Relaxed structures: amorphous SiO2/HfO2 with an oxide layer of 75% La and 25% Ce

Each slab has the added oxide between SiO2 below and HfO2 above. Learned potentials melted, quenched and relaxed it. DFT then relaxed only its middle, for up to 12 steps.

A slab (Ce2Hf24La6O109Si24), relaxed in r2SCAN:
165
Lattice="10.5 0 0 0 10.5 0 0 0 29" pbc="T T F"
O 4.412 6.795 5.095
O 7.144 5.593 5.196
O 6.762 8.245 5.234
O 9.366 8.758 5.243
O 7.743 0.365 5.429
O 1.712 7.989 5.425
O 1.966 5.513 5.631
Si 6.051 6.814 5.61
O 9.973 4.476 5.677
Si 2.872 6.86 5.816
Si 7.913 9.271 5.823
O 7.751 3.126 5.974
Si 8.308 4.665 6
O 5.55 1.588 6.104
Si 0.274 8.526 6.063
Si 7.18 1.645 6.304
Si 0.908 4.649 6.537
O 0.64 10.018 6.554
O 3.124 0.401 6.655
O 1.903 3.441 7.06
Si 4.538 0.977 7.223
O 5.881 6.712 7.222
O 10.245 7.582 7.263
O 8.402 5.485 7.397
O 3.268 7.054 7.393
Si 1.796 0.036 7.525
O 7.734 9.245 7.472
O 4.245 4.676 7.598
O 7.498 1.3 7.882
O 0.429 5.288 7.969
Si 4.544 6.226 7.98
Si 9.655 6.299 8.048
Si 3.195 3.532 8.072
O 5.365 10.351 8.073
O 4.045 2.17 8.18
O 1.057 1.199 8.42
Si 6.973 10.341 8.431
O 2.264 9.379 8.571
O 2.724 3.863 9.55
O 4.633 6.341 9.576
O 9.305 6.721 9.551
Si 0.636 1.146 10.008
O 7.227 10.273 9.988
O 9.509 1.14 10.083
Si 2.095 9.036 10.145
O 1.081 7.79 10.372
O 6.797 5.102 10.466
Si 9.987 7.672 10.657
O 9.389 9.156 10.673
O 1.392 10.399 10.722
Si 8.575 0.012 10.866
Si 5.486 5.903 10.911
O 3.501 8.767 10.868
O 1.035 2.351 11.075
La 3.479 3.119 11.442
La 7.558 3.242 11.412
O 5.545 1.944 11.532
O 5.687 7.348 11.654
O 4.697 4.978 12.019
Si 4.63 8.512 12.013
O 9.592 7.086 12.103
O 5.553 9.812 12.233
O 8.238 0.649 12.276
Si 0.525 2.593 12.637
O 9.678 3.443 12.608
Si 5.186 0.827 12.681
O 3.549 0.882 12.856
O 1.729 3.547 13.292
O 7.378 4.368 13.392
O 3.826 8.13 13.387
O 0.38 1.262 13.5
Si 9.955 7.795 13.525
O 0.8 8.692 13.464
O 6.024 1.274 14.004
Ce 1.955 10.362 14.329
O 8.869 8.649 14.385
O 10.208 6.455 14.453
La 8.47 0.529 14.644
Ce 9.134 4.543 14.594
La 5.455 4.825 14.623
O 3.792 2.831 14.728
Si 2.435 3.708 14.822
Si 4.099 8.305 15
O 3.024 5.19 15.094
O 4.548 9.823 15.165
O 5.019 7.126 15.603
O 8.66 2.833 15.723
Hf 4.905 1.323 15.803
O 2.644 8.068 15.77
O 1.297 3.336 15.894
O 0.46 10.255 15.878
O 7.52 5.361 15.983
O 2.82 0.803 16.208
O 5.96 3.126 16.187
O 6.861 0.394 16.406
La 0.026 7.845 16.401
Hf 3.029 6.308 16.915
O 1.099 5.875 16.995
Hf 7.525 3.669 17.266
La 6.609 7.031 17.549
O 4.838 5.437 17.609
Hf 1.486 0.455 17.694
O 9.551 4.477 17.731
O 4.933 1.466 17.889
O 10.435 1.797 17.886
Hf 0.996 3.801 17.854
O 5.626 9.039 18.17
O 0.648 9.12 18.197
O 8.86 7.434 18.283
Hf 6.598 0.328 18.356
O 2.26 2.267 18.584
O 3.211 7.428 18.586
O 7.629 2.199 18.709
O 2.542 4.838 18.706
O 7.354 5.118 18.897
O 2.924 10.359 19.129
O 8.343 10.247 19.183
Hf 4.261 5.307 19.537
Hf 9.215 5.467 19.469
Hf 3.893 1.715 19.562
Hf 9.394 1.684 19.562
Hf 4.188 8.822 19.552
Hf 9.777 8.829 19.568
O 4.923 3.498 20.038
O 10.304 3.622 19.974
O 0.144 0.174 20.142
O 5.33 0.181 20.125
O 5.298 7.043 20.095
O 10.468 6.982 20.145
O 4.027 1.823 21.733
O 9.281 1.822 21.709
O 4.026 5.322 21.732
O 9.28 5.321 21.709
O 4.026 8.822 21.733
O 9.28 8.821 21.709
O 1.309 1.815 21.919
O 6.554 1.825 21.917
O 1.308 5.317 21.916
O 6.553 5.322 21.918
O 1.309 8.818 21.919
O 6.551 8.823 21.919
Hf 0.195 0.067 22.197
Hf 5.439 0.073 22.214
Hf 0.194 3.566 22.195
Hf 5.439 3.572 22.215
Hf 0.194 7.068 22.195
Hf 5.439 7.071 22.215
Hf 2.774 1.816 23.316
Hf 8.031 1.821 23.297
Hf 2.773 5.316 23.314
Hf 8.031 5.32 23.297
Hf 2.775 8.816 23.316
Hf 8.03 8.821 23.297
O 1.626 0.066 23.737
O 4.069 0.07 23.689
O 6.883 0.074 23.732
O 9.322 0.071 23.665
O 1.627 3.567 23.732
O 4.07 3.57 23.691
O 6.885 3.573 23.733
O 9.325 3.568 23.665
O 1.626 7.066 23.733
O 4.07 7.068 23.69
O 6.884 7.071 23.731
O 9.324 7.072 23.664

A slab (Ce2Hf24La6O109Si24), relaxed in r2SCAN:
165
Lattice="10.5 0 0 0 10.5 0 0 0 29" pbc="T T F"
O 4.008 6.889 5.089
O 0.987 2.714 5.226
O 1.86 5.415 5.215
O 1.375 8.033 5.272
O 0.278 0.039 5.419
O 5.607 4.732 5.459
O 6.736 7.254 5.473
O 9.162 8.438 5.626
Si 2.464 6.873 5.685
O 5.872 1.86 5.81
Si 0.933 4.253 5.848
Si 5.41 6.345 5.783
Si 0.179 8.973 5.925
O 9.908 4.815 5.954
Si 1.073 1.298 6.078
O 6.916 9.828 6.072
O 2.594 0.757 6.299
Si 6.163 3.413 6.276
O 7.766 3.491 6.295
Si 7.649 8.38 6.264
Si 6.219 0.589 6.807
Si 8.824 4.387 7.094
O 2.664 7.051 7.305
O 1.383 4.031 7.377
O 5.21 6.527 7.381
O 4.829 0.07 7.503
O 0.377 8.959 7.524
O 0.527 1.597 7.608
Si 3.307 0.58 7.754
O 5.564 3.476 7.777
O 8.032 5.595 7.774
O 7.292 1.156 7.919
O 7.77 8.082 7.874
Si 3.836 6.4 8.232
O 9.531 3.603 8.334
O 3.392 2.081 8.377
Si 0.557 3.048 8.356
O 3.46 4.846 8.355
Si 4.21 3.451 8.64
O 2.446 10.055 8.717
Si 7.856 6.8 8.871
Si 0.986 9.38 8.93
Si 7.016 1.145 9.546
O 0.062 0.001 9.6
O 3.954 7.14 9.642
O 6.534 6.553 9.784
O 5.543 0.598 9.928
O 1.069 2.928 9.87
O 9.114 7.015 9.881
O 1.006 8.112 9.94
O 7.113 2.672 10.08
O 4.68 3.674 10.206
O 8.117 0.309 10.383
Si 5.264 7.077 10.677
Si 9.609 0.056 10.893
Si 10.217 7.668 10.9
Si 6.032 3.322 11.091
O 5.572 8.56 11.228
O 2.39 1.114 11.344
Si 1.17 2.166 11.343
Ce 4.153 10.347 11.386
O 9.673 9.078 11.584
O 10.247 1.33 11.737
O 6.882 4.473 11.837
O 4.709 6.199 11.901
La 2.373 5.46 11.996
O 0.286 6.666 12.008
O 5.401 2.274 12.16
O 1.295 3.369 12.393
O 3.256 8.717 12.761
O 7.696 6.863 12.984
Si 7.367 5.282 13.164
O 5.409 10.483 13.167
Si 6.004 1.473 13.497
O 7.582 1.603 13.55
La 5.856 8.101 13.688
O 8.744 4.731 13.816
O 2.409 6.451 14.008
Si 2.695 8.082 14.127
La 9.568 2.576 14.174
O 6.137 5.178 14.252
La 9.743 6.864 14.617
O 5.167 2.141 14.716
O 1.289 8.597 14.708
O 0.531 1.201 15.236
O 1.154 3.86 15.261
O 3.896 8.129 15.276
O 9.396 9.087 15.369
O 6.391 9.512 15.484
Hf 5.783 3.811 15.625
O 2.926 0.124 15.982
Ce 2.252 2.488 16.123
O 7.802 7.087 16.136
O 7.58 3.014 16.171
Hf 0.744 9.94 16.209
O 3.924 4.133 16.287
La 2.342 6.114 16.561
Hf 4.617 9.763 16.581
Hf 7.959 9.046 16.704
O 0.014 5.844 16.956
O 5.688 0.783 17.289
O 6.178 4.699 17.522
O 1.178 8.32 17.471
O 5.84 8.168 17.633
O 9.598 10.105 17.676
O 1.257 0.936 17.765
O 1.957 4.209 18
O 9.719 2.867 18.057
Hf 7.7 3.219 18.134
Hf 7.217 6.421 18.052
O 3.545 6.661 18.526
O 8.567 7.908 18.494
Hf 0.108 4.699 18.558
O 3.75 9.794 18.645
O 8.49 5.016 18.712
O 7.892 1.286 18.91
O 3.843 2.03 18.882
Hf 10.492 8.112 19.02
Hf 9.909 1.101 19.052
La 4.212 4.412 19.053
Hf 5.727 0.972 19.202
Hf 2.408 0.822 19.349
Hf 4.726 8.037 19.314
O 6.187 2.926 19.678
O 0.663 6.332 19.691
O 6.015 6.41 19.716
O 1.008 2.344 19.837
O 0.786 9.872 19.803
O 6.109 9.638 19.859
O 4.772 0.975 21.412
O 10.022 0.978 21.401
O 4.772 4.474 21.412
O 10.026 4.48 21.398
O 4.768 7.981 21.413
O 10.022 7.988 21.398
O 2.054 0.979 21.604
O 7.3 0.976 21.606
O 2.054 4.476 21.6
O 7.3 4.479 21.599
O 2.051 7.98 21.605
O 7.298 7.979 21.599
Hf 0.939 2.727 21.883
Hf 6.187 2.727 21.892
Hf 0.941 6.228 21.881
Hf 6.186 6.228 21.893
Hf 0.937 9.73 21.886
Hf 6.183 9.727 21.895
Hf 3.523 0.975 22.998
Hf 8.777 0.977 22.989
Hf 3.523 4.473 22.996
Hf 8.776 4.479 22.983
Hf 3.522 7.977 22.999
Hf 8.775 7.979 22.985
O 2.376 2.728 23.419
O 4.82 2.723 23.368
O 7.631 2.731 23.414
O 10.07 2.729 23.354
O 2.378 6.225 23.414
O 4.821 6.226 23.369
O 7.632 6.23 23.412
O 10.073 6.231 23.351
O 2.376 9.729 23.419
O 4.819 9.726 23.374
O 7.63 9.726 23.418
O 10.071 9.73 23.361

A slab (Ce2Hf24La6O109Si24), relaxed in r2SCAN:
165
Lattice="10.5 0 0 0 10.5 0 0 0 30" pbc="T T F"
O 7.545 0.778 5.44
O 10.329 0.141 5.556
O 1.851 8.677 5.668
O 4.796 1.503 5.784
O 2.276 0.732 5.934
O 2.401 5.958 5.886
O 6.737 3.185 5.952
Si 8.825 0.057 6.168
Si 6.364 1.635 6.197
O 4.416 7.71 6.169
O 8.548 8.969 6.163
Si 2.773 7.508 6.321
Si 1.202 10.078 6.261
O 2.776 3.269 6.444
O 6.147 5.694 6.364
Si 3.366 1.736 6.551
O 0.393 4.509 6.9
Si 2.027 4.667 6.853
Si 6.69 4.343 7.064
O 9.346 6.672 7.104
Si 5.548 6.995 7.125
Si 8.456 7.984 7.429
O 8.212 4.478 7.607
O 6.854 7.806 7.637
O 8.913 0.657 7.7
Si 9.656 5.201 7.715
O 6.475 1.238 7.779
O 2.497 7.604 7.921
O 0.888 9.844 7.851
O 3.584 1.217 8.066
O 5.593 3.934 8.206
O 2.55 5.073 8.341
O 4.798 6.534 8.485
O 9.142 8.653 8.733
Si 7.773 1.135 8.762
Si 3.217 6.475 8.831
Si 0.05 9.358 9.154
O 10.115 5.268 9.263
O 8.374 2.468 9.462
Si 3.462 1.595 9.633
Si 5.272 4.067 9.815
O 7.308 0.174 9.989
O 3.961 3.122 10.019
O 0.997 8.399 10.035
O 10.121 0.002 10.224
O 1.928 1.556 10.165
O 4.377 0.508 10.386
O 2.904 6.495 10.388
O 5.213 5.473 10.637
O 5.041 8.38 10.568
O 6.334 3.322 10.771
Si 7.899 3.013 10.92
Si 10.228 4.908 10.85
O 0.797 3.715 11.151
O 8.783 4.279 11.339
Si 5.558 6.975 11.302
Si 4.634 9.755 11.388
Si 1.359 2.247 11.537
Si 7.352 0.301 11.611
O 0.029 6.227 11.724
O 7.099 7.016 11.669
Ce 1.975 7.702 11.798
Si 10.159 10.354 11.839
O 7.863 1.799 11.986
O 5.99 10.211 12.236
O 0.23 1.302 12.28
O 3.347 9.568 12.347
O 8.597 9.953 12.256
O 2.551 2.272 12.617
O 4.61 7.11 12.622
O 0.388 9.139 12.612
La 8.817 7.515 13.016
Ce 4.295 3.49 13.291
O 2.488 6.346 13.738
O 5.555 2.193 13.9
Si 4.084 6.592 14.092
O 4.932 5.237 14.354
La 2.456 0.313 14.622
O 9.663 6.315 14.816
O 3.387 2.758 15.232
O 4.164 7.769 15.185
O 8.057 8.16 15.323
O 1.148 9.262 15.629
O 0.975 1.654 15.842
La 1.493 6.92 15.884
Si 8.744 6.855 16.064
La 5.575 2.118 16.219
La 5.967 8.733 16.316
O 4.022 0.214 16.501
Hf 1.942 3.266 16.631
O 0.487 4.627 16.624
O 3.173 5.107 16.632
O 7.001 0.387 16.727
O 7.457 6.045 16.667
O 9.791 6.973 17.324
La 0.152 0.048 17.378
O 5.269 6.802 18.227
O 2.085 1.738 18.255
O 5.374 4.149 18.349
O 1.876 6.743 18.291
O 8.672 9.357 18.351
O 2.05 9.463 18.417
O 5.407 1.5 18.479
Hf 0.153 5.383 18.517
Hf 3.617 5.538 18.52
Hf 6.927 5.492 18.524
O 5.445 9.45 18.523
Hf 3.671 0.215 18.629
O 1.927 4.21 18.612
O 8.772 4.518 18.562
O 9.045 1.551 18.671
Hf 7.28 0.321 18.773
O 7.27 6.999 19.799
Hf 1.846 8.126 19.906
Hf 2.098 2.849 20.037
Hf 5.378 2.827 20.008
Hf 8.717 3.021 19.966
O 10.487 6.862 19.973
Hf 5.348 8.07 19.974
Hf 8.963 8.254 19.983
O 3.605 6.947 20.128
O 3.669 1.604 20.259
O 7.107 1.75 20.292
O 0.136 3.819 20.335
O 3.658 4.183 20.395
O 7.018 4.268 20.4
O 0.149 9.418 20.444
O 3.667 9.446 20.409
O 7.156 9.478 20.472
O 1.876 3.031 22.103
O 5.378 3.03 22.1
O 8.88 3.032 22.098
O 1.869 8.282 22.095
O 5.379 8.28 22.095
O 8.889 8.282 22.095
O 1.877 0.309 22.29
O 5.378 0.306 22.291
O 8.88 0.309 22.287
O 1.875 5.556 22.291
O 5.376 5.555 22.292
O 8.877 5.558 22.287
Hf 0.125 4.44 22.583
Hf 3.624 4.441 22.585
Hf 7.127 4.442 22.582
Hf 0.128 9.69 22.58
Hf 3.625 9.695 22.578
Hf 7.13 9.693 22.577
Hf 1.877 1.775 23.685
Hf 5.378 1.777 23.682
Hf 8.88 1.776 23.68
Hf 1.874 7.029 23.679
Hf 5.377 7.028 23.679
Hf 8.879 7.028 23.678
O 3.623 8.321 24.047
O 7.13 8.32 24.047
O 0.127 0.625 24.108
O 3.627 0.629 24.106
O 7.129 0.628 24.105
O 0.123 3.068 24.056
O 3.627 3.071 24.058
O 7.129 3.07 24.053
O 0.124 5.876 24.107
O 3.626 5.881 24.107
O 7.127 5.88 24.105
O 0.128 8.319 24.058

A slab (Ce2Hf24La6O109Si24), relaxed in r2SCAN:
165
Lattice="10.5 0 0 0 10.5 0 0 0 29" pbc="T T F"
O 3.939 5.173 5.079
O 6.318 6.711 5.056
O 8.316 8.392 5.235
O 1.421 1.264 5.31
O 9.181 1.003 5.376
O 1.202 4.577 5.374
O 3.978 0.631 5.511
O 5.67 9.144 5.543
O 0.269 9.429 5.511
O 8.992 4.563 5.573
O 10.44 6.802 5.582
O 6.534 1.057 5.735
Si 5.37 5.598 5.748
Si 6.825 8.054 5.817
Si 0.126 0.5 5.893
O 6.305 4.277 5.904
Si 9.786 8.22 5.941
Si 2.709 4.539 5.967
Si 10.389 5.257 6.055
Si 5.329 0.082 6.185
Si 2.78 1.459 6.179
O 3.137 3.019 6.264
Si 7.97 1.132 6.457
Si 7.769 4.099 6.562
O 8.038 2.604 7.093
O 4.993 6.322 7.148
O 2.613 5.385 7.351
O 7.034 8.044 7.446
O 0.086 0.824 7.506
O 9.595 8.329 7.556
O 8.042 10.459 7.569
O 2.591 0.856 7.68
O 10.423 5.112 7.69
O 5.168 0.045 7.808
O 7.86 4.992 7.912
Si 8.206 8.943 8.135
Si 3.793 6.082 8.191
Si 1.27 0.757 8.607
Si 9.235 4.966 8.782
O 3.2 7.385 9.015
O 1.243 9.722 9.191
O 4.583 5.167 9.286
Si 5.053 0.25 9.43
O 9.338 3.57 9.541
O 0.966 1.965 9.617
O 9.453 6.277 9.704
O 8.184 9.1 9.722
Ce 0.661 7.558 9.81
O 3.879 1.258 9.991
O 4.657 9.318 10.021
O 6.484 0.639 10.115
O 9.058 1.071 10.241
Si 10.037 2.345 10.312
Si 3.8 8.066 10.436
Si 7.927 10.472 10.636
Si 5.17 5.499 10.764
O 1.862 5.577 10.764
O 6.729 5.213 11.075
O 4.82 7.04 11.117
Si 3.087 1.407 11.435
O 2.564 8.382 11.436
O 0.078 8.709 11.444
O 2.464 2.93 11.617
O 1.841 0.368 11.799
O 10.363 2.837 11.799
Si 2.593 4.598 11.809
O 4.282 4.584 11.757
Si 1.4 9.339 12.228
O 7.977 10.133 12.18
Si 7.467 5.696 12.538
O 4.115 1.208 12.629
O 8.908 4.917 12.572
O 7.793 7.255 12.583
La 5.958 2.685 12.899
Si 9.534 3.495 13.035
O 8.357 2.458 13.353
O 2.326 4.937 13.372
O 6.43 5.13 13.635
Ce 8.839 8.74 13.729
O 0.983 9.074 13.736
La 2.233 2.453 14.221
O 0.043 3.63 14.271
O 6.554 1.111 14.395
O 4.476 3.102 14.576
La 4.392 5.342 15.015
O 7.316 8.934 15.167
Hf 8.264 1.62 15.288
La 0.694 5.714 15.29
O 9.173 7.098 15.272
O 2.63 0.447 15.38
O 9.955 0.488 15.394
La 5.019 0.305 15.794
O 8.118 3.446 15.95
O 2.684 6.916 15.859
O 2.292 3.855 16.077
O 5.624 6.765 16.523
Hf 7.504 7.408 16.531
Hf 1.126 10.446 16.497
O 7.224 0.78 16.863
O 4.592 1.994 17.522
O 10.438 5.029 17.452
O 4.688 9.108 17.486
Hf 3.438 7.46 17.592
O 10.022 9.242 17.573
Hf 8.648 3.942 17.743
O 3.865 5.233 17.696
O 1.586 1.452 17.775
Hf 3.119 3.357 17.814
O 7.83 5.769 17.762
O 2.036 9.095 17.761
O 9.405 1.888 17.898
O 7.383 8.63 18.151
Hf 8.465 10.487 18.175
O 7.05 3.322 18.811
O 1.885 6.943 18.95
La 5.841 5.4 18.961
Hf 5.697 1.909 19.24
O 1.733 3.671 19.246
Hf 0.591 8.664 19.184
Hf 5.665 9.172 19.236
Hf 0.366 2.055 19.256
Hf 0.623 5.428 19.276
O 7.062 0.3 19.545
O 4.641 7.407 19.577
O 10.071 0.115 19.725
O 4.468 3.488 19.712
O 9.724 3.771 19.717
O 9.911 7.129 19.71
O 4.491 0.22 19.774
O 0.489 1.926 21.381
O 5.74 1.927 21.383
O 0.49 5.435 21.378
O 5.74 5.432 21.382
O 0.491 8.933 21.38
O 5.74 8.933 21.382
O 3.212 1.936 21.576
O 8.462 1.937 21.576
O 3.213 5.435 21.577
O 8.461 5.436 21.575
O 3.212 8.935 21.575
O 8.464 8.934 21.576
Hf 4.328 0.185 21.865
Hf 9.578 0.186 21.863
Hf 4.327 3.686 21.869
Hf 9.575 3.687 21.865
Hf 4.327 7.187 21.866
Hf 9.578 7.186 21.863
Hf 1.742 1.933 22.965
Hf 6.992 1.933 22.967
Hf 1.741 5.434 22.965
Hf 6.992 5.435 22.967
Hf 1.742 8.934 22.965
Hf 6.994 8.934 22.966
O 0.448 0.185 23.337
O 5.699 0.186 23.338
O 0.449 3.687 23.334
O 5.699 3.684 23.34
O 0.448 7.187 23.337
O 5.699 7.188 23.338
O 2.889 0.185 23.389
O 8.14 0.184 23.389
O 2.889 3.684 23.393
O 8.14 3.686 23.392
O 2.889 7.184 23.39
O 8.141 7.183 23.391

A slab (Ce2Hf24La6O109Si24), relaxed in r2SCAN:
165
Lattice="10.5 0 0 0 10.5 0 0 0 30" pbc="T T F"
O 1.486 5.811 5.378
O 2.027 2.975 5.634
O 1.448 0.438 5.672
O 0.643 8.482 5.734
O 3.98 1.221 6.049
O 9.312 0.175 6.053
O 10.128 4.132 6.131
Si 1.259 4.335 6.091
O 6.756 0.891 6.215
Si 1.515 7.2 6.287
O 5.111 9.277 6.295
Si 0.287 9.986 6.294
Si 2.407 1.551 6.368
O 3.102 7.544 6.501
Si 5.26 0.381 6.62
Si 8.188 0.898 7.027
Si 4.492 8.036 7.179
O 7.865 5.227 7.308
O 8.543 2.497 7.354
Si 9.067 4.085 7.386
O 5.612 6.841 7.374
O 1.867 4.511 7.594
O 0.76 6.857 7.693
O 0.387 9.993 7.917
O 2.063 1.444 7.998
O 5.217 0.581 8.22
Si 6.961 6.324 8.173
O 8.077 10.421 8.372
Si 0.943 5.465 8.514
O 10.018 4.666 8.637
O 7.754 7.709 8.606
O 4.125 8.691 8.636
Si 0.948 0.635 8.918
Si 4.861 9.972 9.329
O 10.196 1.595 9.398
Si 7.762 9.167 9.376
O 7.044 5.518 9.642
O 1.378 5.913 9.982
O 6.239 9.412 9.953
O 1.447 10.443 10.287
O 4.022 0.31 10.413
O 8.449 3.341 10.478
O 8.71 9.039 10.64
Si 8.086 4.898 10.743
Si 9.707 2.322 10.757
O 3.068 2.81 11.221
O 0.48 3.205 11.197
O 9.47 5.717 11.162
Si 0.58 6.051 11.387
Si 3.892 1.429 11.56
O 3.654 8.03 11.613
O 9.367 1.424 12.043
O 5.374 1.81 12.086
Si 1.801 3.442 12.052
O 7.265 5.096 12.131
O 0.545 7.463 12.144
Ce 1.933 9.265 12.056
O 1.603 5.088 12.286
La 8.268 8.058 12.626
O 3.105 0.642 12.734
O 4.806 5.81 12.861
Si 4.531 7.491 12.866
O 5.963 8.158 13.101
Si 6.206 5.131 13.335
Si 8.947 0.922 13.542
Si 5.905 1.966 13.605
O 1.92 2.988 13.58
O 9.139 9.847 13.6
O 7.379 1.374 13.752
O 5.946 3.619 13.88
O 3.48 7.662 14.122
O 1.394 9.829 14.105
O 6.95 5.904 14.542
La 2.51 5.292 14.695
O 4.888 1.481 14.76
O 9.766 1.605 14.777
Ce 2.51 1.195 14.889
O 8.763 7.683 15.14
O 0.428 5.851 15.439
O 4.469 5.586 15.8
Si 7.806 6.574 15.761
La 0.364 8.628 15.873
O 2.922 3.067 16.033
La 4.431 7.803 16.279
La 5.274 3.544 16.368
O 8.641 5.393 16.48
O 2.259 10.301 16.605
Hf 9.181 1.872 16.719
Si 10.217 5.106 16.662
O 2.264 7.185 16.677
O 10.467 3.507 16.753
O 6.802 7.091 16.95
O 7.484 2.812 16.966
O 8.575 10.474 16.951
O 0.358 5.591 18.125
La 1.99 3.32 18.245
O 0.678 1.279 18.312
O 5.699 4.396 18.466
O 0.857 8.685 18.46
O 3.455 1.477 18.606
O 3.221 5.287 18.641
O 3.489 8.531 18.603
Hf 2.048 6.929 18.717
O 8.779 8.451 18.69
Hf 7.729 10.318 18.745
Hf 2.153 10.361 18.676
O 8.763 1.738 18.827
O 8.274 5.096 18.993
Hf 7.413 6.976 18.979
O 6.261 1.253 19.139
O 6.261 8.923 19.098
Hf 7.281 3.232 19.179
O 0.556 3.44 20.103
Hf 4.607 4.972 20.139
Hf 10.192 1.597 20.23
Hf 4.619 1.696 20.241
Hf 9.905 5.126 20.208
O 5.837 6.658 20.154
Hf 4.657 8.428 20.244
Hf 10.145 8.598 20.207
O 0.673 6.808 20.312
O 0.85 10.351 20.413
O 3.363 3.319 20.621
O 3.713 10.295 20.618
O 8.717 10.318 20.58
O 5.895 3.332 20.655
O 3.362 6.869 20.656
O 8.648 6.929 20.709
O 8.654 3.324 20.756
O 4.581 1.582 22.339
O 9.828 1.592 22.327
O 4.585 5.085 22.337
O 9.83 5.089 22.331
O 4.585 8.577 22.342
O 9.833 8.586 22.332
O 2.054 1.577 22.523
O 7.301 1.592 22.531
O 2.055 5.077 22.525
O 7.303 5.094 22.536
O 2.059 8.576 22.53
O 7.303 8.589 22.534
Hf 3.171 3.329 22.817
Hf 8.416 3.342 22.816
Hf 3.173 6.825 22.82
Hf 8.418 6.841 22.82
Hf 3.171 10.328 22.822
Hf 8.416 10.341 22.814
Hf 0.581 1.58 23.911
Hf 5.833 1.587 23.925
Hf 0.582 5.077 23.915
Hf 5.832 5.087 23.927
Hf 0.583 8.578 23.916
Hf 5.834 8.585 23.929
O 1.73 3.326 24.338
O 4.538 3.337 24.294
O 6.981 3.338 24.347
O 9.789 3.337 24.287
O 1.728 6.825 24.339
O 4.535 6.829 24.302
O 9.787 6.835 24.293
O 1.726 10.327 24.339
O 4.535 10.334 24.3
O 6.978 10.338 24.344
O 9.786 10.341 24.285
O 6.98 6.841 24.353

A slab (Ce2Hf24La6O109Si24), relaxed in r2SCAN:
165
Lattice="10.5 0 0 0 10.5 0 0 0 30" pbc="T T F"
O 3.78 10.468 5.374
O 1.109 0.936 5.452
O 6.567 9.819 5.632
O 9.047 0.356 5.663
O 8.426 7.992 5.791
Si 2.573 0.771 6.133
Si 8.095 9.594 6.165
Si 10.237 1.318 6.287
O 10.096 2.97 6.298
O 6.473 6.124 6.289
Si 5.128 10.182 6.298
O 3.135 2.263 6.472
O 8.878 5.301 6.536
Si 7.968 6.648 6.646
O 5.051 3.951 6.817
O 5.435 1.147 6.979
O 4.681 8.892 7.183
Si 4.541 2.48 7.268
Si 9.962 4.317 7.26
Si 5.628 5.337 7.44
O 0.673 5.413 7.539
O 2.347 10.496 7.569
O 10.433 0.871 7.842
O 8.275 9.634 7.777
O 4.578 6.407 8.048
O 2.32 7.533 7.958
O 7.896 7.128 8.215
Si 3.906 7.888 8.196
Si 0.96 6.769 8.433
O 10.276 7.886 8.421
O 6.603 4.826 8.638
Si 1.273 0.52 8.673
O 9.624 3.639 8.706
Si 8.754 8.41 8.729
O 4.354 2.448 8.874
O 1.183 1.921 9.56
O 4.048 8.524 9.65
Si 10.366 2.861 9.95
O 1.644 9.907 9.863
O 6.546 1.472 9.997
O 1.119 6.448 9.986
Si 4.933 1.741 10.192
Si 6.546 5.142 10.252
O 8.646 8.625 10.346
O 4.111 0.356 10.646
O 9.16 1.963 10.611
Si 3.141 9.515 10.559
O 7.204 6.558 10.657
Si 7.609 2.235 11.024
O 7.366 3.877 10.959
O 0.412 3.972 10.971
O 5.142 5.159 11.025
La 0.504 7.886 11.538
Si 7.604 7.884 11.497
O 4.825 2.519 11.583
O 2.768 8.788 11.938
O 6.559 8.96 11.996
O 7.204 1.713 12.509
Si 0.654 4.433 12.525
O 8.692 7.244 12.615
O 1.424 5.845 12.761
Ce 5.409 0.442 12.961
Ce 5.501 4.18 12.956
O 1.421 3.169 13.226
O 9.648 4.685 13.156
O 3.416 1.193 13.414
O 7.12 5.405 13.71
Si 8.665 5.932 13.723
O 0.586 8.594 13.71
O 0.811 0.697 13.768
Si 1.988 1.804 13.918
La 2.93 7.255 13.988
O 3.886 4.842 14.299
O 5.008 9.352 14.32
Si 0.311 9.868 14.553
O 5.63 2.796 14.69
O 9.237 10.145 14.911
O 9.203 6.288 15.201
O 2.235 2.236 15.491
Hf 3.936 3.439 15.789
O 4.768 7.265 15.793
Si 5.458 8.737 15.763
O 7.107 8.651 15.919
O 1.125 9.812 15.962
O 2.003 7.021 16.089
Si 8.294 9.813 16.188
La 0.255 5.152 16.449
O 7.394 0.604 16.638
La 7.236 3.124 16.683
O 2.629 4.586 16.914
O 4.833 9.676 16.908
O 9.816 2.989 17.141
O 5.102 4.485 17.184
O 9.325 9.142 17.237
O 4.868 2.079 17.252
Hf 3.788 6.313 17.387
Hf 0.996 8.333 17.425
La 0.894 1.301 17.481
O 10.373 6.804 17.941
O 8.296 4.901 18.041
La 7.95 7.235 18.144
Hf 5.732 0.343 18.202
O 2.788 7.796 18.378
O 5.53 6.763 18.505
O 1.343 9.817 18.772
O 2.527 2.279 18.903
O 7.54 2.309 18.9
Hf 4.256 3.322 18.888
O 7.064 9.484 18.939
Hf 9.315 3.56 19.225
O 3.487 5.349 19.278
O 5.135 1.669 19.749
O 10.491 1.899 19.671
O 0.477 4.658 19.678
O 4.641 9.628 19.754
Hf 2.633 8.981 20.114
O 5.631 4.127 20.276
Hf 5.308 6.116 20.371
Hf 1.885 5.699 20.564
Hf 1.674 2.104 20.708
O 1.27 7.547 20.658
Hf 6.762 2.376 20.758
O 6.927 7.33 20.759
Hf 6.328 9.262 20.787
O 8.371 3.704 21.011
O 3.756 7.284 21.038
O 2.574 0.385 21.069
O 2.81 3.794 21.11
O 7.33 0.451 21.181
O 4.875 2.137 22.646
O 10.122 2.137 22.64
O 4.874 5.638 22.647
O 10.125 5.633 22.639
O 4.877 9.134 22.645
O 10.124 9.134 22.64
O 2.349 2.139 22.842
O 7.595 2.138 22.834
O 2.347 5.64 22.841
O 7.597 5.641 22.833
O 2.346 9.141 22.842
O 7.599 9.138 22.834
Hf 3.463 0.39 23.134
Hf 8.712 0.39 23.122
Hf 3.463 3.891 23.131
Hf 8.711 3.889 23.12
Hf 3.461 7.391 23.133
Hf 8.713 7.389 23.121
Hf 0.876 2.138 24.227
Hf 6.129 2.136 24.228
Hf 0.875 5.636 24.227
Hf 6.13 5.639 24.228
Hf 0.874 9.138 24.228
Hf 6.131 9.135 24.228
O 4.837 0.388 24.603
O 7.278 0.387 24.65
O 10.083 0.388 24.595
O 4.835 3.891 24.603
O 7.276 3.889 24.647
O 10.082 3.889 24.595
O 4.835 7.393 24.602
O 10.081 7.389 24.595
O 2.022 0.389 24.657
O 2.023 3.889 24.654
O 2.021 7.389 24.655
O 7.278 7.387 24.651
